Relaxed structures: I4/mmm Ca2ZnN2(001) on I-42m Cu2HgSiTe4(110)

8 cells of Ca2ZnN2(001) on 2 of Cu2HgSiTe4(110), with [100] along [1-11]; the film is strained by +3.8% and −3.2% in the plane and +0.0% along its normal. The learned potential PET-MAD placed the film on the substrate, for up to three pairs of terminations. DFT then relaxed up to 6 Å on each side of the interface, with the rest of the substrate held and the rest of the film rigid, and the same atoms of each slab alone.

The interface (64 Ca, 24 Cu, 12 Hg, 64 N, 12 Si, 48 Te and 32 Zn atoms), relaxed in r2SCAN+rVV10:
256
Lattice="7.3147 0 0 2.9304 13.9571 0 0 0 64" pbc="T T F"
Te 6.48 0.96 6.532
Te 4.288 7.938 6.532
Cu 4.273 0.499 7.383
Cu 2.081 7.477 7.383
Te 5.495 4.478 8.498
Te 3.303 11.456 8.498
Si 7.286 0.018 8.653
Si 5.094 6.997 8.653
Te 2.431 0.739 8.95
Te 7.554 7.718 8.95
Hg 3.092 3.498 9.314
Hg 8.215 10.477 9.314
Te 6.084 0.94 10.735
Te 3.892 7.918 10.735
Cu 6.084 3.532 10.827
Cu 3.892 10.51 10.827
Cu 1.551 6.949 11.012
Cu 6.673 13.927 11.012
Te 1.226 4.424 11.169
Te 6.348 11.402 11.169
Hg 0 0 13.121
Te 2.676 0.945 13.121
Si 2.561 3.489 13.121
Te 5.023 4.142 13.121
Hg 5.123 6.979 13.121
Te 7.798 7.924 13.121
Si 7.684 10.468 13.121
Te 2.83 11.121 13.121
Te 1.273 4.435 15.104
Te 6.396 11.413 15.104
Cu 3.657 0 15.285
Cu 6.219 3.489 15.285
Cu 1.465 6.979 15.285
Cu 4.027 10.468 15.285
Te 6.027 0.945 15.466
Te 3.835 7.924 15.466
Si 0 0 17.449
Te 2.461 0.653 17.449
Hg 2.561 3.489 17.449
Te 5.237 4.435 17.449
Si 5.123 6.979 17.449
Te 7.584 7.632 17.449
Hg 7.684 10.468 17.449
Te 3.045 11.413 17.449
Te 6.027 0.945 19.432
Te 3.835 7.924 19.432
Cu 3.657 0 19.613
Cu 6.219 3.489 19.613
Cu 1.465 6.979 19.613
Cu 4.027 10.468 19.613
Te 1.273 4.435 19.795
Te 6.396 11.413 19.795
Hg 0 0 21.778
Te 2.676 0.945 21.778
Si 2.561 3.489 21.778
Te 5.023 4.142 21.778
Hg 5.123 6.979 21.778
Te 7.798 7.924 21.778
Si 7.684 10.468 21.778
Te 2.83 11.121 21.778
Te 1.273 4.435 23.761
Te 6.396 11.413 23.761
Cu 3.657 0 23.942
Cu 6.219 3.489 23.942
Cu 1.465 6.979 23.942
Cu 4.027 10.468 23.942
Te 6.027 0.945 24.123
Te 3.835 7.924 24.123
Si 0 0 26.106
Te 2.461 0.653 26.106
Hg 2.561 3.489 26.106
Te 5.237 4.435 26.106
Si 5.123 6.979 26.106
Te 7.584 7.632 26.106
Hg 7.684 10.468 26.106
Te 3.045 11.413 26.106
Te 5.979 0.974 28.08
Te 3.812 7.907 28.075
Cu 4.126 10.439 28.24
Cu 6.174 3.538 28.34
Te 1.246 4.444 28.345
Cu 8.702 7.009 28.346
Cu 3.565 0.06 28.367
Te 6.454 11.445 28.362
Hg 3.383 13.826 29.919
Hg 5.563 6.839 30
Si 7.736 10.518 30.327
Si 2.459 3.513 30.361
Te 2.942 11.094 30.464
Te 8.012 7.985 30.615
Te 2.853 0.998 30.658
Te 4.923 4.155 30.716
Te 8.198 4.276 32.104
Te 6.808 11.376 32.448
Cu 3.407 4.399 32.882
Cu 3.072 11.381 32.904
Ca 5.502 2.749 34.5
Ca 1.537 6.299 34.549
Ca 5.31 6.288 34.548
Ca 8.66 9.642 34.527
Ca 4.863 13.348 34.509
Ca 5.106 9.704 34.567
Ca 8.383 13.295 34.558
Ca 1.714 2.719 34.674
N 3.543 4.561 34.748
N 3.01 11.55 34.709
N 7.281 1.022 34.898
N 3.652 1.114 34.891
N 3.277 8.04 34.9
N 6.945 8.028 34.889
N 7.103 4.57 34.957
N 6.542 11.648 35.069
Zn 3.562 4.511 36.587
Zn 3.143 11.492 36.552
Zn 3.694 1.045 36.705
Zn 7.314 0.991 36.712
Zn 3.325 7.997 36.711
Zn 6.978 7.99 36.705
Zn 7.14 4.531 36.757
Zn 6.747 11.517 36.829
N 3.528 4.488 38.411
N 3.168 11.47 38.376
N 3.711 0.993 38.53
N 7.367 1 38.535
N 3.353 7.974 38.539
N 7.005 7.976 38.524
N 7.191 4.485 38.572
N 6.848 11.447 38.627
Ca 5.452 2.74 38.715
Ca 1.78 2.75 38.718
Ca 1.602 6.243 38.715
Ca 5.261 6.242 38.721
Ca 5.085 9.716 38.721
Ca 8.733 9.73 38.715
Ca 4.894 13.227 38.713
Ca 8.546 13.222 38.724
Ca 3.707 1.002 40.898
Ca 7.365 1.002 40.898
Ca 3.526 4.492 40.898
Ca 7.183 4.492 40.898
Ca 3.344 7.981 40.898
Ca 7.001 7.981 40.898
Ca 3.162 11.47 40.898
Ca 6.82 11.47 40.898
N 1.788 2.747 41.111
N 5.445 2.747 41.111
N 1.606 6.236 41.111
N 5.263 6.236 41.111
N 5.082 9.726 41.111
N 8.739 9.726 41.111
N 4.9 13.215 41.111
N 8.557 13.215 41.111
Zn 1.788 2.747 42.937
Zn 5.445 2.747 42.937
Zn 1.606 6.236 42.937
Zn 5.263 6.236 42.937
Zn 5.082 9.726 42.937
Zn 8.739 9.726 42.937
Zn 4.9 13.215 42.937
Zn 8.557 13.215 42.937
N 1.788 2.747 44.763
N 5.445 2.747 44.763
N 1.606 6.236 44.763
N 5.263 6.236 44.763
N 5.082 9.726 44.763
N 8.739 9.726 44.763
N 4.9 13.215 44.763
N 8.557 13.215 44.763
Ca 3.707 1.002 44.975
Ca 7.365 1.002 44.975
Ca 3.526 4.492 44.975
Ca 7.183 4.492 44.975
Ca 3.344 7.981 44.975
Ca 7.001 7.981 44.975
Ca 3.162 11.47 44.975
Ca 6.82 11.47 44.975
Ca 1.788 2.747 47.162
Ca 5.445 2.747 47.162
Ca 1.606 6.236 47.162
Ca 5.263 6.236 47.162
Ca 5.082 9.726 47.162
Ca 8.739 9.726 47.162
Ca 4.9 13.215 47.162
Ca 8.557 13.215 47.162
N 3.707 1.002 47.374
N 7.365 1.002 47.374
N 3.526 4.492 47.374
N 7.183 4.492 47.374
N 3.344 7.981 47.374
N 7.001 7.981 47.374
N 3.162 11.47 47.374
N 6.82 11.47 47.374
Zn 3.707 1.002 49.2
Zn 7.365 1.002 49.2
Zn 3.526 4.492 49.2
Zn 7.183 4.492 49.2
Zn 3.344 7.981 49.2
Zn 7.001 7.981 49.2
Zn 3.162 11.47 49.2
Zn 6.82 11.47 49.2
N 3.707 1.002 51.026
N 7.365 1.002 51.026
N 3.526 4.492 51.026
N 7.183 4.492 51.026
N 3.344 7.981 51.026
N 7.001 7.981 51.026
N 3.162 11.47 51.026
N 6.82 11.47 51.026
Ca 1.788 2.747 51.239
Ca 5.445 2.747 51.239
Ca 1.606 6.236 51.239
Ca 5.263 6.236 51.239
Ca 5.082 9.726 51.239
Ca 8.739 9.726 51.239
Ca 4.9 13.215 51.239
Ca 8.557 13.215 51.239
Ca 3.707 1.002 53.403
Ca 7.365 1.002 53.403
Ca 3.526 4.492 53.403
Ca 7.183 4.492 53.403
Ca 3.344 7.981 53.403
Ca 7.001 7.981 53.403
Ca 3.162 11.47 53.403
Ca 6.82 11.47 53.403
N 1.791 2.743 53.607
N 5.449 2.743 53.607
N 1.609 6.232 53.607
N 5.267 6.232 53.607
N 5.085 9.722 53.607
N 8.742 9.722 53.607
N 4.903 13.211 53.607
N 8.561 13.211 53.607
Zn 1.789 2.75 55.427
Zn 5.447 2.75 55.427
Zn 1.607 6.239 55.427
Zn 5.265 6.239 55.427
Zn 5.083 9.728 55.427
Zn 8.74 9.728 55.427
Zn 4.901 13.217 55.427
Zn 8.559 13.217 55.427
N 1.786 2.751 57.254
N 5.444 2.751 57.254
N 1.604 6.24 57.254
N 5.262 6.24 57.254
N 5.08 9.729 57.254
N 8.737 9.729 57.254
N 4.898 13.218 57.254
N 8.556 13.218 57.254
Ca 3.709 1.005 57.495
Ca 7.366 1.005 57.495
Ca 3.527 4.494 57.495
Ca 7.184 4.494 57.495
Ca 3.345 7.984 57.495
Ca 7.002 7.984 57.495
Ca 3.163 11.473 57.495
Ca 6.821 11.473 57.495

The strained slab of I4/mmm Ca2ZnN2(001) alone (64 Ca, 64 N and 32 Zn atoms), relaxed in r2SCAN+rVV10:
160
Lattice="7.3147 0 0 2.9304 13.9571 0 0 0 36" pbc="T T F"
Ca 1.822 2.733 6.59
Ca 5.48 2.732 6.59
Ca 1.642 6.221 6.59
Ca 5.3 6.221 6.59
Ca 5.117 9.711 6.59
Ca 8.774 9.711 6.59
Ca 4.936 13.2 6.59
Ca 8.594 13.2 6.59
N 3.736 0.993 6.802
N 7.393 0.993 6.802
N 3.555 4.482 6.802
N 7.213 4.482 6.802
N 3.374 7.971 6.802
N 7.032 7.971 6.802
N 3.191 11.461 6.802
N 6.849 11.461 6.802
Zn 3.743 0.987 8.627
Zn 7.4 0.987 8.627
Zn 3.561 4.476 8.627
Zn 7.219 4.476 8.627
Zn 3.38 7.965 8.627
Zn 7.037 7.965 8.627
Zn 3.198 11.454 8.627
Zn 6.855 11.454 8.627
N 3.748 0.982 10.447
N 7.405 0.982 10.447
N 3.566 4.471 10.447
N 7.223 4.471 10.447
N 3.384 7.96 10.447
N 7.041 7.96 10.447
N 3.202 11.45 10.447
N 6.86 11.45 10.447
Ca 1.826 2.728 10.664
Ca 5.484 2.728 10.664
Ca 1.644 6.217 10.664
Ca 5.302 6.217 10.664
Ca 5.12 9.707 10.664
Ca 8.778 9.707 10.664
Ca 4.938 13.196 10.664
Ca 8.596 13.196 10.664
Ca 3.747 0.983 12.831
Ca 7.404 0.983 12.831
Ca 3.565 4.472 12.831
Ca 7.222 4.472 12.831
Ca 3.383 7.961 12.831
Ca 7.041 7.961 12.831
Ca 3.201 11.45 12.831
Ca 6.859 11.45 12.831
N 1.827 2.727 13.043
N 5.484 2.727 13.043
N 1.645 6.217 13.043
N 5.303 6.217 13.043
N 5.121 9.706 13.043
N 8.778 9.706 13.043
N 4.939 13.195 13.043
N 8.597 13.195 13.043
Zn 1.827 2.727 14.869
Zn 5.484 2.727 14.869
Zn 1.645 6.217 14.869
Zn 5.303 6.217 14.869
Zn 5.121 9.706 14.869
Zn 8.778 9.706 14.869
Zn 4.939 13.195 14.869
Zn 8.597 13.195 14.869
N 1.827 2.727 16.695
N 5.484 2.727 16.695
N 1.645 6.217 16.695
N 5.303 6.217 16.695
N 5.121 9.706 16.695
N 8.778 9.706 16.695
N 4.939 13.195 16.695
N 8.597 13.195 16.695
Ca 3.747 0.983 16.908
Ca 7.404 0.983 16.908
Ca 3.565 4.472 16.908
Ca 7.222 4.472 16.908
Ca 3.383 7.961 16.908
Ca 7.041 7.961 16.908
Ca 3.201 11.45 16.908
Ca 6.859 11.45 16.908
Ca 1.827 2.727 19.094
Ca 5.484 2.727 19.094
Ca 1.645 6.217 19.094
Ca 5.303 6.217 19.094
Ca 5.121 9.706 19.094
Ca 8.778 9.706 19.094
Ca 4.939 13.195 19.094
Ca 8.597 13.195 19.094
N 3.747 0.983 19.307
N 7.404 0.983 19.307
N 3.565 4.472 19.307
N 7.222 4.472 19.307
N 3.383 7.961 19.307
N 7.041 7.961 19.307
N 3.201 11.45 19.307
N 6.859 11.45 19.307
Zn 3.747 0.983 21.133
Zn 7.404 0.983 21.133
Zn 3.565 4.472 21.133
Zn 7.222 4.472 21.133
Zn 3.383 7.961 21.133
Zn 7.041 7.961 21.133
Zn 3.201 11.45 21.133
Zn 6.859 11.45 21.133
N 3.747 0.983 22.959
N 7.404 0.983 22.959
N 3.565 4.472 22.959
N 7.222 4.472 22.959
N 3.383 7.961 22.959
N 7.041 7.961 22.959
N 3.201 11.45 22.959
N 6.859 11.45 22.959
Ca 1.827 2.727 23.171
Ca 5.484 2.727 23.171
Ca 1.645 6.217 23.171
Ca 5.303 6.217 23.171
Ca 5.121 9.706 23.171
Ca 8.778 9.706 23.171
Ca 4.939 13.195 23.171
Ca 8.597 13.195 23.171
Ca 3.747 0.983 25.335
Ca 7.404 0.983 25.335
Ca 3.565 4.472 25.335
Ca 7.222 4.472 25.335
Ca 3.383 7.961 25.335
Ca 7.041 7.961 25.335
Ca 3.201 11.451 25.335
Ca 6.859 11.451 25.335
N 1.83 2.724 25.54
N 5.488 2.724 25.54
N 1.649 6.213 25.54
N 5.306 6.213 25.54
N 5.124 9.702 25.54
N 8.781 9.702 25.54
N 4.942 13.191 25.54
N 8.6 13.191 25.54
Zn 1.828 2.73 27.359
Zn 5.486 2.73 27.359
Zn 1.647 6.219 27.359
Zn 5.304 6.219 27.359
Zn 5.122 9.708 27.359
Zn 8.78 9.708 27.359
Zn 4.941 13.198 27.359
Zn 8.598 13.198 27.359
N 1.825 2.731 29.186
N 5.483 2.731 29.186
N 1.644 6.22 29.186
N 5.301 6.22 29.186
N 5.119 9.709 29.186
N 8.777 9.709 29.186
N 4.938 13.199 29.186
N 8.595 13.199 29.186
Ca 3.748 0.985 29.428
Ca 7.405 0.985 29.428
Ca 3.566 4.475 29.428
Ca 7.223 4.475 29.428
Ca 3.384 7.964 29.428
Ca 7.042 7.964 29.428
Ca 3.203 11.453 29.428
Ca 6.86 11.453 29.428
